Relaxed structures: Fm-3m Au(111) on Pnma SrCO3(100)

6 cells of Au(111) on 1 of SrCO3(100), with [1-21] along [010]; the film is strained by +1.4% and −3.6% in the plane and +1.5% along its normal. The learned potential PET-MAD placed the film on the substrate, for up to three pairs of terminations. DFT then relaxed up to 6 Å on each side of the interface, with the rest of the substrate held and the rest of the film rigid, and the same atoms of each slab alone.

The interface (Au30C14O42Sr14), relaxed in r2SCAN+rVV10:
100
Lattice="5.1074 0 0 0 8.4067 0 0 0 44.8" pbc="T T F"
O 1.284 0.847 6.564
C 1.281 2.13 6.567
O 0.17 2.785 6.605
O 2.39 2.788 6.632
Sr 3.832 0.879 7.406
Sr 1.275 4.828 7.578
C 3.829 6.287 8.329
O 2.715 6.925 8.276
O 4.944 6.925 8.281
O 3.829 4.999 8.364
O 0.165 1.539 9.483
O 2.392 1.537 9.491
C 1.279 2.176 9.499
O 1.28 3.463 9.602
Sr 1.278 7.726 10.321
Sr 3.831 3.511 10.469
O 2.716 5.749 11.334
O 4.945 5.747 11.337
C 3.831 6.395 11.333
O 3.831 7.677 11.264
C 1.277 2.027 12.413
O 0.158 2.678 12.415
O 2.395 2.678 12.415
O 1.277 0.739 12.476
Sr 1.277 4.907 13.326
Sr 3.831 0.703 13.407
O 3.831 4.942 14.258
C 3.831 6.231 14.32
O 2.712 6.881 14.319
O 4.949 6.881 14.319
O 0.158 1.526 15.372
O 2.395 1.526 15.372
C 1.277 2.176 15.37
O 1.277 3.465 15.433
Sr 1.277 7.703 16.283
Sr 3.831 3.5 16.364
O 3.831 7.668 17.215
O 2.712 5.729 17.276
O 4.949 5.729 17.276
C 3.831 6.379 17.277
C 1.277 2.027 18.328
O 0.158 2.678 18.329
O 2.395 2.678 18.329
O 1.277 0.739 18.39
Sr 1.277 4.907 19.241
Sr 3.831 0.703 19.322
O 3.831 4.942 20.172
C 3.831 6.231 20.235
O 2.712 6.881 20.233
O 4.949 6.881 20.233
O 0.16 1.532 21.302
O 2.39 1.531 21.301
C 1.275 2.179 21.302
O 1.276 3.463 21.366
Sr 1.275 7.71 22.202
Sr 3.828 3.501 22.306
O 2.711 5.737 23.126
O 4.941 5.733 23.126
C 3.827 6.38 23.141
O 3.83 7.668 23.105
C 1.279 2.017 24.304
O 0.164 2.663 24.302
O 2.395 2.658 24.3
O 1.275 0.732 24.365
Sr 1.267 4.93 25.136
Sr 3.837 0.658 25.207
O 3.784 4.94 25.862
C 3.816 6.218 25.955
O 4.944 6.847 25.987
O 2.717 6.9 25.984
Au 2.765 1.966 28.332
Au 0.177 0.608 28.438
Au 0.225 3.353 28.373
Au 2.75 4.715 28.541
Au 2.723 7.607 28.531
Au 0.253 6.171 28.588
Au 1.86 0.57 30.881
Au 4.396 1.972 30.873
Au 1.86 3.343 30.892
Au 4.454 4.75 30.881
Au 1.924 6.161 30.904
Au 4.443 7.585 30.881
Au 3.536 0.557 33.263
Au 0.982 1.958 33.263
Au 3.536 3.36 33.263
Au 0.982 4.761 33.263
Au 3.536 6.162 33.263
Au 0.982 7.563 33.263
Au 0.125 0.553 35.672
Au 2.678 1.955 35.672
Au 0.125 3.356 35.672
Au 2.678 4.757 35.672
Au 0.125 6.158 35.672
Au 2.678 7.559 35.672
Au 1.819 0.554 38.145
Au 4.372 1.955 38.145
Au 1.819 3.356 38.145
Au 4.372 4.757 38.145
Au 1.819 6.158 38.145
Au 4.372 7.559 38.145

The strained slab of Fm-3m Au(111) alone (Au30), relaxed in r2SCAN+rVV10:
30
Lattice="5.1074 0 0 0 8.4067 0 0 0 23.04" pbc="T T F"
Au 0.217 0.549 6.736
Au 2.769 1.951 6.736
Au 0.216 3.351 6.737
Au 2.771 4.754 6.737
Au 0.219 6.154 6.737
Au 2.773 7.556 6.736
Au 1.884 0.547 9.145
Au 4.438 1.948 9.144
Au 1.885 3.35 9.145
Au 4.439 4.75 9.145
Au 1.886 6.152 9.145
Au 4.439 7.553 9.145
Au 3.55 0.546 11.522
Au 0.996 1.948 11.522
Au 3.55 3.349 11.522
Au 0.996 4.75 11.522
Au 3.55 6.151 11.522
Au 0.996 7.552 11.522
Au 0.138 0.542 13.931
Au 2.692 1.944 13.931
Au 0.138 3.345 13.931
Au 2.692 4.746 13.931
Au 0.138 6.147 13.931
Au 2.692 7.548 13.931
Au 1.832 0.543 16.404
Au 4.386 1.944 16.404
Au 1.832 3.345 16.404
Au 4.386 4.746 16.404
Au 1.832 6.147 16.404
Au 4.386 7.548 16.404
